Relaxed structures from a DFT study of these cases:
- bis(ethylcyclopentadienyl)ruthenium adsorbed on a full inhibitor layer of bis(dimethylamino)dimethylsilane (bound by SiMe2(NMe2)2 + 2 H* → SiC4H13N* + C2H7N; 2.0 per nm²) on amorphous WO3 with 4.1 OH per nm² (a model of tungsten's native oxide)
- the reaction [C4H12NSi]H* + Ru(EtCp)2 → [C4H12NSi]Ru(EtCp)* + EtCpH (Ru(EtCp)2 = bis(ethylcyclopentadienyl)ruthenium) at a full inhibitor layer of bis(dimethylamino)dimethylsilane (bound by SiMe2(NMe2)2 + 2 H* → SiC4H13N* + C2H7N; 2.0 per nm²) on amorphous WO3 with 4.1 OH per nm² (a model of tungsten's native oxide)
- bis(ethylcyclopentadienyl)ruthenium adsorbed on a full inhibitor layer of bis(dimethylamino)dimethylsilane (bound by SiMe2(NMe2)2 + 2 H* → SiC4H13N* + C2H7N; 2.0 per nm²), less one molecule per cell, on amorphous WO3 with 4.1 OH per nm² (a model of tungsten's native oxide)
- the reaction O-H* + Ru(EtCp)2 → O-Ru(EtCp)* + EtCpH (Ru(EtCp)2 = bis(ethylcyclopentadienyl)ruthenium) at a full inhibitor layer of bis(dimethylamino)dimethylsilane (bound by SiMe2(NMe2)2 + 2 H* → SiC4H13N* + C2H7N; 2.0 per nm²), less one molecule per cell, on amorphous WO3 with 4.1 OH per nm² (a model of tungsten's native oxide)
- the reaction [C4H12NSi]H* + Ru(EtCp)2 → [C4H12NSi]Ru(EtCp)* + EtCpH (Ru(EtCp)2 = bis(ethylcyclopentadienyl)ruthenium) at a full inhibitor layer of bis(dimethylamino)dimethylsilane (bound by SiMe2(NMe2)2 + 2 H* → SiC4H13N* + C2H7N; 2.0 per nm²), less one molecule per cell, on amorphous WO3 with 4.1 OH per nm² (a model of tungsten's native oxide)

They can include metastable forms and reference structures, such as a clean host or a free molecule. Learned potentials proposed many of the starting structures, and made any amorphous part.

A slab (C22H46N2O75RuSi2W24), relaxed in r2SCAN+rVV10 with the first 41 atoms held:
172
Lattice="13 0 0 -6.5 11.2583 0 0 0 32.5" pbc="T T F"
O 9.265 6.312 6
O 4.03 7.802 6.834
O 5.083 1.396 6.901
O 6.802 7.093 6.996
W 8.525 6.497 7.505
O 9.619 2.319 7.848
W 5.19 7.299 7.954
O -4.59 11.031 8.09
O 8.461 4.839 8.161
O -3.351 7.589 8.39
W 5.209 1.922 8.495
O -0.436 8.037 8.541
O 4.078 3.421 8.591
O 6.772 2.964 8.651
O 0 2.267 8.779
O 4.562 5.848 8.786
O 1.914 5.646 9.039
W 8.707 3.062 9.056
O 5.324 8.605 9.173
O 6.236 0.538 9.312
O -2.498 9.727 9.434
O 3.776 1.086 9.534
O 7.17 6.813 9.628
W -1.751 8.041 9.59
W 3.143 4.679 9.686
W -3.952 10.958 9.659
O -5.116 9.355 10.006
O -2.032 6.262 10.066
O 8.383 1.628 10.191
O 9.856 3.882 10.182
O 2.038 3.284 10.321
W 0.402 2.379 10.408
O 1.269 0.734 10.642
W 6.707 8.163 10.662
O -0.513 4.042 10.75
W 7.045 0.512 11.014
O 11.819 1.503 11.228
O 2.555 7.682 11.188
O 1.342 10.29 11.179
O 3.686 5.254 11.291
O -0.996 8.367 11.286
O 5.696 9.834 11.341
W -1.936 4.956 11.427
O 5.273 7.293 11.621
O 5.4 0.132 11.766
O -3.502 10.392 11.778
O 9.208 5.708 11.999
O 7.732 7.891 12.205
W 5.11 11.239 12.224
O -1.023 6.079 12.446
W 3.583 7.05 12.367
O 7.211 1.712 12.51
O 3.29 1.699 12.564
O 3.452 10.974 12.708
O 0.659 2.78 12.844
O 10.559 3.728 12.788
W 3.891 0.15 12.927
W 8.736 6.781 13.344
O -2.735 7.693 13.333
W -0.768 8.17 13.278
O 1.009 8.837 13.278
O 2.318 6.008 13.416
O 3.583 8.453 13.571
O 12.577 0.011 13.693
O -1.443 9.705 13.814
O 4.605 5.825 14.033
O 7.245 5.931 14.079
O 5.274 0.966 14.232
W 6.788 1.922 14.333
W 2.293 9.765 14.344
O 7.939 0.055 14.407
O 6.078 3.511 14.394
O 8.601 2.873 14.496
W 0.729 3.231 14.518
O -3.801 11.029 14.478
O 9.68 5.451 14.579
W 10.164 3.696 14.656
O -0.895 4.058 14.745
O -0.495 7.237 14.75
O 10.891 1.803 14.807
O 2.607 3.487 14.757
O -4.698 8.244 14.887
W 3.1 5.33 15.023
H 0.488 5.839 15.127
O 3.944 10.452 15.325
O 1.083 5.096 15.411
O 0.419 1.793 15.522
W 6.135 5.513 15.563
W -4.657 9.877 15.578
W 11.696 0.445 15.701
O 1.776 9.008 15.819
O 2.856 6.758 16.14
H 2.315 7.605 16.05
O 6.694 10.445 16.095
H 4.027 1.433 16.215
O 6.973 1.653 16.216
O 4.435 4.696 16.206
H -1.254 6.1 16.176
O 5.971 7.072 16.25
O 10.283 3.782 16.587
H -2.509 7.899 16.622
O 7.17 4.688 16.689
H -3.565 6.478 16.841
O -3.711 9.813 17.007
C 3.778 1.743 17.229
H 2.932 2.429 17.193
H 5.096 3.279 17.221
N -1.493 6.15 17.179
C -2.705 7.021 17.231
O 11.366 0.851 17.333
H -1.159 10.557 17.289
H -0.206 7.809 17.365
H 0.517 3.809 17.459
Si 6.517 1.42 17.728
H 0.565 6.247 17.693
H 3.532 0.875 17.836
N 4.948 2.452 17.826
Si -1.87 4.433 17.8
C -0.339 6.834 17.833
H 3.41 8.59 17.892
H 6.765 8.64 17.914
H 0.445 10.321 17.983
C -0.465 10.926 18.048
C -0.246 3.652 18.22
H -0.394 2.578 18.347
H -2.89 7.325 18.259
H 3.545 5.969 18.426
H 8.696 1.705 18.705
H 7.807 3.227 18.685
H 7.021 6.089 18.666
C 7.721 2.161 18.903
H -0.55 6.952 18.895
C 3.349 8.144 18.874
C 6.864 8.3 18.932
H -0.912 10.768 19.033
H 3.69 3.541 19.121
H 9.133 5.098 19.105
C 4.62 2.975 19.177
H 0.123 4.072 19.161
C 3.421 6.746 19.164
H -4.243 10.804 19.195
H 6.238 10.969 19.215
C 10.12 4.691 19.324
C 6.979 6.936 19.338
H 5.419 3.631 19.517
H 3.681 10.835 19.488
H 9.993 3.737 19.84
H 4.494 2.14 19.867
H 2.007 10.592 19.938
H 1.687 1.034 19.978
H 7.478 2.01 19.956
H -2.373 5.371 20.014
Ru 5.11 7.761 20.079
C 3.218 8.861 20.106
C 6.812 9.128 20.098
C 6.796 10.622 20.091
C -4.786 11.202 20.054
C 3.038 10.342 20.225
C 3.341 6.59 20.584
C 6.998 6.91 20.77
H -4.232 10.935 20.958
H 6.268 10.996 20.972
H 3.365 5.657 21.129
C 3.216 7.892 21.164
C 6.893 8.259 21.237
H 7.082 6.03 21.391
H 9.762 0.723 21.626
C 3.308 10.891 21.619
H 4.298 10.588 21.967
H 3.129 8.105 22.218
H 6.886 8.574 22.27
H 2.576 10.522 22.34

A slab (C8H28N2O75Si2W24), relaxed in r2SCAN+rVV10 with the first 41 atoms held:
139
Lattice="13 0 0 -6.5 11.2583 0 0 0 27.5" pbc="T T F"
O 9.265 6.312 6
O 4.03 7.802 6.834
O 5.083 1.396 6.901
O 6.802 7.093 6.995
W 8.525 6.497 7.505
O 9.619 2.319 7.848
W 5.19 7.299 7.954
O -4.59 11.031 8.09
O 8.461 4.839 8.161
O -3.351 7.589 8.39
W 5.209 1.922 8.495
O -0.436 8.037 8.541
O 4.078 3.421 8.591
O 6.772 2.964 8.651
O 0 2.267 8.779
O 4.562 5.848 8.786
O 1.914 5.646 9.039
W 8.707 3.062 9.056
O 5.324 8.605 9.173
O 6.236 0.538 9.312
O -2.498 9.727 9.434
O 3.776 1.086 9.534
O 7.17 6.813 9.628
W -1.751 8.041 9.59
W 3.143 4.679 9.686
W -3.952 10.958 9.659
O -5.116 9.355 10.006
O -2.032 6.262 10.066
O 8.383 1.628 10.191
O 9.856 3.882 10.182
O 2.038 3.284 10.321
W 0.402 2.379 10.407
O 1.269 0.734 10.642
W 6.707 8.163 10.662
O -0.513 4.042 10.75
W 7.045 0.512 11.014
O 11.819 1.503 11.228
O 2.555 7.682 11.188
O 1.342 10.29 11.179
O 3.686 5.254 11.291
O -0.996 8.367 11.286
O 5.694 9.83 11.339
W -1.935 4.959 11.425
O 5.272 7.289 11.621
O 5.397 0.136 11.768
O -3.502 10.388 11.783
O 9.21 5.707 11.997
O 7.732 7.886 12.202
W 5.111 11.239 12.222
O -1.021 6.08 12.443
W 3.585 7.051 12.368
O 7.209 1.716 12.504
O 3.277 1.685 12.59
O 3.452 10.979 12.706
O 10.568 3.722 12.778
W 3.891 0.138 12.939
O 0.67 2.807 12.854
W 8.738 6.778 13.344
O -2.735 7.693 13.341
W -0.756 8.168 13.275
O 1.015 8.827 13.273
O 2.336 6.016 13.447
O 3.591 8.462 13.562
O 12.585 0.015 13.685
O -1.436 9.7 13.817
O 4.616 5.862 14.078
O 7.249 5.937 14.093
O 5.276 0.961 14.239
W 6.787 1.925 14.324
W 2.301 9.763 14.346
O 7.928 0.042 14.402
O 6.077 3.512 14.385
O 8.603 2.864 14.472
W 0.736 3.255 14.529
O -3.783 11.002 14.505
W 10.165 3.684 14.639
O 9.682 5.442 14.569
O -0.49 7.233 14.747
O 10.902 1.809 14.775
O 2.616 3.506 14.79
O -0.893 4.072 14.757
O -4.709 8.239 14.883
W 3.118 5.348 15.062
H 0.501 5.863 15.128
O 3.938 10.47 15.314
O 1.089 5.118 15.426
O 0.423 1.809 15.524
W 6.163 5.51 15.596
W -4.673 9.861 15.595
W 11.699 0.456 15.693
O 1.797 8.993 15.817
H -1.256 6.047 16.13
H 2.382 7.608 16.107
O 6.679 10.453 16.083
H 3.957 1.288 16.216
O 6.995 1.655 16.206
O 4.464 4.68 16.219
O 2.88 6.74 16.234
O 6.035 7.05 16.33
H -2.468 7.879 16.467
O 10.256 3.76 16.572
O 7.213 4.648 16.677
H -3.573 6.51 16.761
O -3.759 9.778 17.043
H 2.871 2.334 17.145
H 5.02 3.203 17.103
N -1.513 6.137 17.126
C -2.697 7.045 17.124
C 3.719 1.654 17.213
H -1.156 10.514 17.167
O 11.356 0.883 17.313
H -0.203 7.776 17.293
H 0.434 3.773 17.519
Si 6.476 1.384 17.688
H 0.536 6.209 17.661
N 4.894 2.401 17.751
Si -1.939 4.447 17.786
C -0.359 6.814 17.779
H 3.484 0.818 17.869
H 0.427 10.291 17.91
C -0.495 10.879 17.957
H -2.867 7.413 18.133
C -0.341 3.661 18.278
H -0.51 2.595 18.436
H 7.762 3.16 18.702
H 8.606 1.615 18.778
H -0.587 6.958 18.835
C 7.635 2.099 18.924
H 8.997 5.136 18.937
H -0.974 10.695 18.922
H 3.667 3.589 18.982
C 4.581 3.002 19.071
H 0.025 4.105 19.208
C 9.978 4.773 19.248
H 5.399 3.651 19.373
H 4.437 2.211 19.806
H 9.839 3.848 19.811
H -2.57 5.504 19.923
H 7.334 1.964 19.964

A slab (C8H28N2O75Si2W24), relaxed in r2SCAN+rVV10 with the first 41 atoms held:
139
Lattice="13 0 0 -6.5 11.2583 0 0 0 27.5" pbc="T T F"
O 9.265 6.312 6
O 4.03 7.802 6.834
O 5.083 1.396 6.901
O 6.802 7.093 6.995
W 8.525 6.497 7.505
O 9.619 2.319 7.848
W 5.19 7.299 7.954
O -4.59 11.031 8.09
O 8.461 4.839 8.161
O -3.351 7.589 8.39
W 5.209 1.922 8.495
O -0.436 8.037 8.541
O 4.078 3.421 8.591
O 6.772 2.964 8.651
O 0 2.267 8.779
O 4.562 5.848 8.786
O 1.914 5.646 9.039
W 8.707 3.062 9.056
O 5.324 8.605 9.173
O 6.236 0.538 9.312
O -2.498 9.727 9.434
O 3.776 1.086 9.534
O 7.17 6.813 9.628
W -1.751 8.041 9.59
W 3.143 4.679 9.686
W -3.952 10.958 9.659
O -5.116 9.355 10.006
O -2.032 6.262 10.066
O 8.383 1.628 10.191
O 9.856 3.882 10.182
O 2.038 3.284 10.321
W 0.402 2.379 10.407
O 1.269 0.734 10.642
W 6.707 8.163 10.662
O -0.513 4.042 10.75
W 7.045 0.512 11.014
O 11.819 1.503 11.228
O 2.555 7.682 11.188
O 1.342 10.29 11.179
O 3.686 5.254 11.291
O -0.996 8.367 11.286
O 5.708 9.837 11.329
W -1.928 4.965 11.417
O 5.269 7.302 11.627
O 5.384 0.146 11.774
O -3.509 10.36 11.797
O 9.224 5.708 11.99
O 7.749 7.884 12.197
W 5.138 11.237 12.234
O -1.025 6.094 12.447
W 3.576 7.044 12.371
O 7.196 1.704 12.508
O 3.247 1.613 12.707
O 3.484 10.959 12.704
O 10.589 3.717 12.756
O 0.649 2.818 12.891
W 3.906 0.064 12.967
W 8.732 6.76 13.342
W -0.732 8.135 13.285
O 1.024 8.818 13.264
O 2.316 5.977 13.424
O -2.746 7.673 13.416
O 3.588 8.412 13.607
O 6.131 11.234 13.691
O -1.412 9.692 13.798
O 4.608 5.768 13.997
O 7.196 5.926 14.032
O 5.293 0.971 14.287
O 7.928 0.05 14.397
W 6.838 1.87 14.35
O 8.653 2.772 14.426
W 2.291 9.74 14.374
O 6.191 3.5 14.458
W 0.722 3.255 14.567
W 10.183 3.646 14.607
O 9.618 5.381 14.568
O -3.729 10.858 14.582
O 10.965 1.778 14.682
O -0.433 7.235 14.746
O 2.625 3.442 14.799
O -0.896 4.089 14.788
O 8.206 8.142 14.915
W 3.141 5.26 14.991
H 0.535 5.854 15.291
O 3.947 10.461 15.328
O 0.439 1.801 15.549
O 1.143 5.097 15.5
W 6.176 5.448 15.549
W -4.711 9.758 15.633
W 11.708 0.449 15.674
O 1.77 9.048 15.834
H -1.44 10.435 15.989
O 4.544 4.558 16.131
O 6.665 10.424 16.097
H -1.78 6.243 16.203
O 3.001 6.663 16.207
O 5.762 6.995 16.214
O 7.047 1.648 16.284
H 3.869 7.112 16.34
H 3.276 1.041 16.406
O 10.198 3.602 16.517
H 4.786 2.774 16.702
O 7.384 4.871 16.668
H -2.644 7.697 16.735
H -0.072 9.851 16.916
C -0.957 10.495 16.962
H 8.999 5.757 17.104
C -2.181 6.77 17.062
O -3.887 9.571 17.129
O 11.366 0.949 17.275
Si 6.151 0.909 17.393
C 3.344 1.515 17.382
N 4.691 2.131 17.509
H 2.585 2.293 17.453
H -0.168 4.741 17.691
N -3.201 5.922 17.746
H -1.636 10.1 17.719
H -1.38 6.993 17.765
Si 10.442 4.186 17.985
H 3.199 0.773 18.165
C -0.78 4.274 18.465
H -0.438 3.242 18.589
H 3.961 3.769 18.613
C 4.76 3.034 18.688
H 5.717 3.553 18.679
H -4.065 7.61 18.66
H 8.309 3.528 18.911
C -3.756 6.604 18.941
H 7.836 0.257 18.981
C 6.917 0.842 19.077
H 9.566 2.326 19.24
C 9.344 3.395 19.23
H 8.389 6.041 19.308
H -0.619 4.801 19.409
H 7.176 1.797 19.525
H 4.654 2.449 19.6
H -2.987 6.662 19.712
H 6.26 0.3 19.762
H 9.471 3.788 20.24

A slab (C22H46N2O75RuSi2W24), relaxed in r2SCAN+rVV10 with the first 41 atoms held:
172
Lattice="13 0 0 -6.5 11.2583 0 0 0 32.5" pbc="T T F"
O 9.265 6.312 6
O 4.03 7.802 6.834
O 5.083 1.396 6.901
O 6.802 7.093 6.996
W 8.525 6.497 7.505
O 9.619 2.319 7.848
W 5.19 7.299 7.954
O -4.59 11.031 8.09
O 8.461 4.839 8.161
O -3.351 7.589 8.39
W 5.209 1.922 8.495
O -0.436 8.037 8.541
O 4.078 3.421 8.591
O 6.772 2.964 8.651
O 0 2.267 8.779
O 4.562 5.848 8.786
O 1.914 5.646 9.039
W 8.707 3.062 9.056
O 5.324 8.605 9.173
O 6.236 0.538 9.312
O -2.498 9.727 9.434
O 3.776 1.086 9.534
O 7.17 6.813 9.628
W -1.751 8.041 9.59
W 3.143 4.679 9.686
W -3.952 10.958 9.659
O -5.116 9.355 10.006
O -2.032 6.262 10.066
O 8.383 1.628 10.191
O 9.856 3.882 10.182
O 2.038 3.284 10.321
W 0.402 2.379 10.408
O 1.269 0.734 10.642
W 6.707 8.163 10.662
O -0.513 4.042 10.75
W 7.045 0.512 11.014
O 11.819 1.503 11.228
O 2.555 7.682 11.188
O 1.342 10.29 11.179
O 3.686 5.254 11.291
O -0.996 8.367 11.286
O 5.688 9.832 11.318
W -1.937 4.957 11.414
O 5.282 7.291 11.63
O 5.381 0.181 11.77
O -3.503 10.383 11.789
O 9.223 5.701 11.968
O 7.744 7.882 12.196
W 5.121 11.237 12.215
W 3.578 7.057 12.383
O 7.233 1.692 12.527
O -1.026 6.079 12.451
O 10.531 3.706 12.746
O 3.46 11.008 12.681
O 3.237 1.623 12.772
O 0.763 2.854 12.833
W 3.908 0.071 12.977
O 1.008 8.814 13.248
W 8.724 6.748 13.323
W -0.758 8.122 13.273
O -2.749 7.673 13.362
O 2.349 6.094 13.499
O 3.626 8.506 13.542
O 6.116 11.245 13.673
O -1.418 9.691 13.756
O 7.238 5.827 13.995
O 4.617 5.938 14.159
O 5.318 0.934 14.27
W 2.288 9.733 14.324
O 7.953 0.057 14.423
W 6.848 1.869 14.356
O 6.124 3.462 14.41
W 0.794 3.279 14.518
O 8.642 2.816 14.557
W 10.211 3.681 14.616
O 9.667 5.411 14.564
O -3.704 10.811 14.593
O 10.941 1.781 14.693
O -0.873 4.04 14.677
O -0.492 7.249 14.765
O 2.638 3.553 14.94
O 8.213 8.106 14.859
H 0.428 5.874 15.134
W 3.104 5.448 15.178
O 3.95 10.476 15.329
O 1.064 5.153 15.396
O 0.461 1.811 15.478
W 6.19 5.415 15.532
W 11.732 0.456 15.626
W -4.7 9.698 15.621
O 1.761 8.996 15.765
H -1.518 10.297 15.781
O 6.684 10.398 16.04
O 4.543 4.648 16.22
H 2.946 1.04 16.285
O 6.91 1.59 16.325
O 6.184 6.974 16.253
O 2.919 6.67 16.437
H 4.534 2.689 16.524
O 10.374 3.693 16.537
O 7.273 4.572 16.648
H -2.976 6.195 16.711
H -0.13 9.838 16.732
H -0.062 7.013 16.842
C -1.083 10.384 16.77
H 4.57 8.268 16.858
O -3.925 9.479 17.139
Si 5.88 0.817 17.282
O 11.465 0.928 17.262
C 3.085 1.457 17.278
N 4.439 2.06 17.342
H 2.334 2.23 17.437
H -1.742 9.902 17.492
H 2.826 10.159 17.503
H 1.268 4.807 17.685
H 8.281 4.996 17.777
C -3.22 6.4 17.752
H -3.924 7.231 17.8
C 0.27 6.808 17.851
C 4.534 8.684 17.861
H 2.99 0.676 18.031
H 8.065 2.371 18.039
H 5.425 9.325 17.964
Si 10.12 3.617 18.107
C 3.264 9.424 18.159
C 0.999 5.644 18.307
H 5.175 5.778 18.251
H -2.315 6.658 18.3
H 3.807 3.762 18.41
N 9.159 5.193 18.364
H 9.432 1.336 18.468
C 4.553 2.974 18.508
H 5.542 3.431 18.499
Ru 2.259 7.408 18.546
C 8.964 2.306 18.648
H -0.584 3.144 18.746
H 6.408 6.818 18.866
H -0.344 8.643 18.941
C 4.473 7.638 18.957
C 0.136 7.675 18.955
C 6.348 0.626 19.081
C 5.389 6.466 19.07
H 0.715 11.219 19.111
C -1.392 3.723 19.198
H 4.396 2.41 19.426
H -1.04 4.74 19.356
C 2.924 9.25 19.504
H 5.524 0.108 19.583
H 6.595 1.521 19.644
H 8.719 2.378 19.71
C 1.298 5.798 19.675
C 8.817 5.445 19.775
H 8.215 6.35 19.857
C 3.683 8.141 20.009
C 0.789 7.077 20.094
H 2.198 9.819 20.069
H -1.615 3.275 20.169
H 8.257 4.604 20.178
H 1.804 5.081 20.306
H 5.935 4.847 20.406
H 9.735 5.578 20.351
C 5.312 5.742 20.407
H 4.286 5.426 20.617
H 3.625 7.75 21.014
H 5.642 6.375 21.235
C 0.732 7.582 21.497
H 0.833 8.671 21.511
H -1.436 7.617 21.613
H 1.566 7.174 22.073
H -0.715 6.101 22.159
C -0.593 7.186 22.157
H -0.638 7.538 23.189

A slab (C15H36N2O75RuSi2W24), relaxed in r2SCAN+rVV10 with the first 41 atoms held:
155
Lattice="13 0 0 -6.5 11.2583 0 0 0 32.5" pbc="T T F"
O 9.265 6.312 6
O 4.03 7.802 6.834
O 5.083 1.396 6.901
O 6.802 7.093 6.996
W 8.525 6.497 7.505
O 9.619 2.319 7.848
W 5.19 7.299 7.954
O -4.59 11.031 8.09
O 8.461 4.839 8.161
O -3.351 7.589 8.39
W 5.209 1.922 8.495
O -0.436 8.037 8.541
O 4.078 3.421 8.591
O 6.772 2.964 8.651
O 0 2.267 8.779
O 4.562 5.848 8.786
O 1.914 5.646 9.039
W 8.707 3.062 9.056
O 5.324 8.605 9.173
O 6.236 0.538 9.312
O -2.498 9.727 9.434
O 3.776 1.086 9.534
O 7.17 6.813 9.628
W -1.751 8.041 9.59
W 3.143 4.679 9.686
W -3.952 10.958 9.659
O -5.116 9.355 10.006
O -2.032 6.262 10.066
O 8.383 1.628 10.191
O 9.856 3.882 10.182
O 2.038 3.284 10.321
W 0.402 2.379 10.408
O 1.269 0.734 10.642
W 6.707 8.163 10.662
O -0.513 4.042 10.75
W 7.045 0.512 11.014
O 11.819 1.503 11.228
O 2.555 7.682 11.188
O 1.342 10.29 11.179
O 3.686 5.254 11.291
O -0.996 8.367 11.286
O 5.685 9.856 11.322
W -1.928 4.964 11.415
O 5.285 7.308 11.624
O 5.385 0.147 11.775
O -3.505 10.37 11.804
O 9.226 5.711 11.98
O 7.768 7.904 12.191
W 5.114 11.241 12.235
W 3.574 7.043 12.377
O 7.197 1.704 12.508
O -1.022 6.085 12.451
O 3.245 1.626 12.708
O 10.569 3.703 12.736
O 3.453 10.953 12.75
O 0.683 2.82 12.853
W 3.909 0.081 12.971
W 8.73 6.765 13.329
W -0.749 8.144 13.282
O 1.026 8.865 13.279
O 2.304 6.034 13.415
O -2.725 7.668 13.405
O 3.609 8.463 13.563
O 6.131 11.235 13.666
O -1.411 9.698 13.81
O 4.599 5.852 14.022
O 7.206 5.938 14.005
O 5.293 0.981 14.283
W 6.82 1.923 14.345
W 2.325 9.789 14.296
O 7.933 0.067 14.424
O 8.64 2.78 14.429
O 6.151 3.532 14.414
W 0.749 3.247 14.536
W 10.184 3.649 14.589
O 9.627 5.38 14.556
O -3.712 10.862 14.594
O 10.951 1.762 14.679
O -0.903 4.045 14.746
O -0.407 7.252 14.74
O 2.621 3.48 14.827
O 8.246 8.146 14.898
W 3.108 5.352 15.038
H 0.469 5.832 15.221
O 3.977 10.466 15.338
O 1.084 5.083 15.44
O 0.444 1.792 15.524
W 6.154 5.547 15.551
W -4.684 9.749 15.638
W 11.727 0.464 15.674
O 1.865 9.041 15.816
H -1.461 10.523 16.026
H -1.804 6.187 16.134
O 6.693 10.428 16.077
O 4.544 4.662 16.174
O 2.881 6.682 16.173
O 5.898 7.126 16.177
H 3.224 1.093 16.294
O 6.997 1.727 16.291
O 10.206 3.592 16.503
H 4.661 2.891 16.643
O 7.363 4.917 16.653
H -2.579 7.664 16.74
H -0.054 10.011 16.927
C -2.121 6.72 17.024
C -0.974 10.605 16.996
O -3.871 9.547 17.142
H 9.025 5.782 17.215
O 11.385 0.945 17.287
C 3.249 1.555 17.276
H 2.45 2.294 17.337
Si 6.054 1.056 17.401
N 4.561 2.234 17.444
Ru 2.475 8.098 17.496
H -0.116 4.692 17.672
H -1.258 6.912 17.662
H 5.411 9.159 17.653
N -3.111 5.901 17.785
H -1.622 10.162 17.754
H 3.122 0.799 18.05
Si 10.489 4.143 17.971
C -0.724 4.196 18.432
H -0.391 3.156 18.503
H 3.703 3.835 18.502
C 4.534 3.142 18.622
H 2.884 10.675 18.627
H 5.461 3.711 18.654
H 6.144 7.047 18.681
C 5.27 9.027 18.728
H -3.698 7.628 18.829
H 8.349 3.559 18.913
C 2.755 9.642 18.919
C -3.488 6.582 19.047
H 7.274 8.348 19.033
C 3.838 8.692 18.987
C 6.712 1.105 19.135
H 7.636 0.528 19.177
H 9.55 2.293 19.202
C 9.38 3.371 19.219
C 6.263 7.988 19.223
C 1.539 8.954 19.187
H 0.544 9.372 19.177
H 5.478 10.003 19.179
C 3.28 7.416 19.345
H -0.551 4.673 19.4
C 1.863 7.567 19.431
H 6.926 2.096 19.525
H 4.411 2.557 19.532
H 8.631 6.106 19.47
H 3.835 6.498 19.459
H 1.151 6.784 19.65
H -2.655 6.517 19.749
H 6 0.617 19.808
H 9.534 3.732 20.237
H 6.157 7.804 20.296

A slab (C22H46N2O75RuSi2W24), relaxed in r2SCAN+rVV10 with the first 41 atoms held:
172
Lattice="13 0 0 -6.5 11.2583 0 0 0 32.5" pbc="T T F"
O 9.265 6.312 6
O 4.03 7.802 6.834
O 5.083 1.396 6.901
O 6.802 7.093 6.996
W 8.525 6.497 7.505
O 9.619 2.319 7.848
W 5.19 7.299 7.954
O -4.59 11.031 8.09
O 8.461 4.839 8.161
O -3.351 7.589 8.39
W 5.209 1.922 8.495
O -0.436 8.037 8.541
O 4.078 3.421 8.591
O 6.772 2.964 8.651
O 0 2.267 8.779
O 4.562 5.848 8.786
O 1.914 5.646 9.039
W 8.707 3.062 9.056
O 5.324 8.605 9.173
O 6.236 0.538 9.312
O -2.498 9.727 9.434
O 3.776 1.086 9.534
O 7.17 6.813 9.628
W -1.751 8.041 9.59
W 3.143 4.679 9.686
W -3.952 10.958 9.659
O -5.116 9.355 10.006
O -2.032 6.262 10.066
O 8.383 1.628 10.191
O 9.856 3.882 10.182
O 2.038 3.284 10.321
W 0.402 2.379 10.408
O 1.269 0.734 10.642
W 6.707 8.163 10.662
O -0.513 4.042 10.75
W 7.045 0.512 11.014
O 11.819 1.503 11.228
O 2.555 7.682 11.188
O 1.342 10.29 11.179
O 3.686 5.254 11.291
O -0.996 8.367 11.286
O 5.676 9.836 11.317
W -1.936 4.956 11.413
O 5.286 7.281 11.613
O 5.355 0.159 11.706
O -3.528 10.357 11.765
O 9.196 5.721 11.999
O 7.744 7.924 12.227
W 5.116 11.236 12.223
W 3.589 7.044 12.365
O 7.212 1.635 12.543
O -1.035 6.079 12.457
O 3.213 1.656 12.592
O 10.527 3.709 12.738
O 3.456 10.973 12.724
O 0.661 2.84 12.844
W 3.888 0.123 12.894
W 8.727 6.777 13.346
W -0.747 8.13 13.276
O 1.037 8.82 13.273
O -2.739 7.669 13.404
O 2.328 6.058 13.469
O 3.648 8.474 13.53
O -1.429 9.695 13.707
O 6.133 11.233 13.658
O 4.612 5.862 14.07
O 7.191 6.014 14.073
O 5.253 0.941 14.174
W 2.33 9.75 14.299
W 6.774 1.871 14.394
O 6.115 3.483 14.432
O 7.932 0.012 14.463
O 8.605 2.752 14.494
W 0.724 3.277 14.523
O -3.757 10.927 14.512
W 10.152 3.633 14.6
O 9.598 5.367 14.57
O 10.951 1.765 14.651
O -0.925 4.064 14.73
O 2.608 3.528 14.755
O -0.471 7.278 14.776
W 3.103 5.356 15.077
O -4.605 8.215 15.093
H 0.44 5.831 15.301
O 3.991 10.462 15.304
O 0.45 1.81 15.5
O 1.072 5.089 15.484
W 11.731 0.458 15.633
W 6.134 5.53 15.584
W -4.597 9.874 15.696
H -1.423 10.192 15.728
O 1.921 8.956 15.786
H 2.394 7.615 16.124
O 6.729 10.444 16.069
H 3.538 1.049 16.22
O 4.472 4.725 16.209
O 6.755 1.511 16.279
H 4.541 2.503 16.301
O 2.867 6.727 16.259
H -2.035 6.345 16.396
O 6.012 7.056 16.352
H 0.063 9.528 16.377
O 10.234 3.562 16.508
O 7.328 4.721 16.583
C -0.841 10.078 16.636
C 3.901 1.836 16.873
H -3.098 7.631 16.982
H 8.771 5.49 17.095
O 11.405 0.938 17.249
H 3.061 2.427 17.232
O -3.735 9.975 17.224
C -2.548 6.739 17.271
H -1.414 9.475 17.336
Si 6.145 0.43 17.359
H 0.992 1.625 17.665
H -0.321 4.818 17.822
N 9.503 5.727 17.811
N 4.632 1.25 18.033
Si 10.332 4.073 18.018
H -1.819 6.992 18.042
H 8.427 0.394 18.152
H 5.885 2.955 18.288
C 7.475 0.185 18.648
C 1.232 1.228 18.639
C -0.936 4.352 18.594
H 6.743 10.48 18.607
H 8.231 7.164 18.674
C 5.128 2.389 18.847
H 8.278 3.025 18.811
H -0.508 3.371 18.819
C 8.729 6.238 18.965
H 1.009 10.401 18.971
Ru 2.99 0.022 19.109
H 4.318 3.083 19.067
H 9.715 2.089 19.238
C 9.3 3.097 19.187
H 7.973 5.503 19.231
H -3.193 8.688 19.19
H -1.037 10.093 19.19
C -5.686 11.216 19.153
H 7.413 0.816 19.534
H -0.882 4.957 19.503
H 2.451 2.828 19.593
C 1.989 1.857 19.668
H 5.553 2.024 19.78
H -3.604 6.422 19.808
C -2.9 9.336 20.003
C -1.777 10.187 19.964
H 9.289 3.518 20.195
C -5.204 11.093 20.477
C 2.049 1.011 20.821
H -5.358 10.247 21.127
C -3.183 9.017 21.405
C -1.303 10.395 21.389
H -0.286 9.998 21.509
H 4.385 2.34 21.632
H 5.25 0.185 21.708
H -4.006 8.392 21.731
H 3.04 3.451 21.876
C 2.533 1.362 22.19
C 3.503 2.533 22.243
C -2.286 9.61 22.217
H 2.979 0.474 22.644
H 1.651 1.595 22.802
H 3.831 2.715 23.267
C -2.207 9.561 23.705
H -3.386 7.772 24.033
H -1.245 9.114 23.987
H -2.159 10.587 24.095
H -4.307 9.271 24.156
C -3.344 8.807 24.378
H -3.218 8.793 25.461
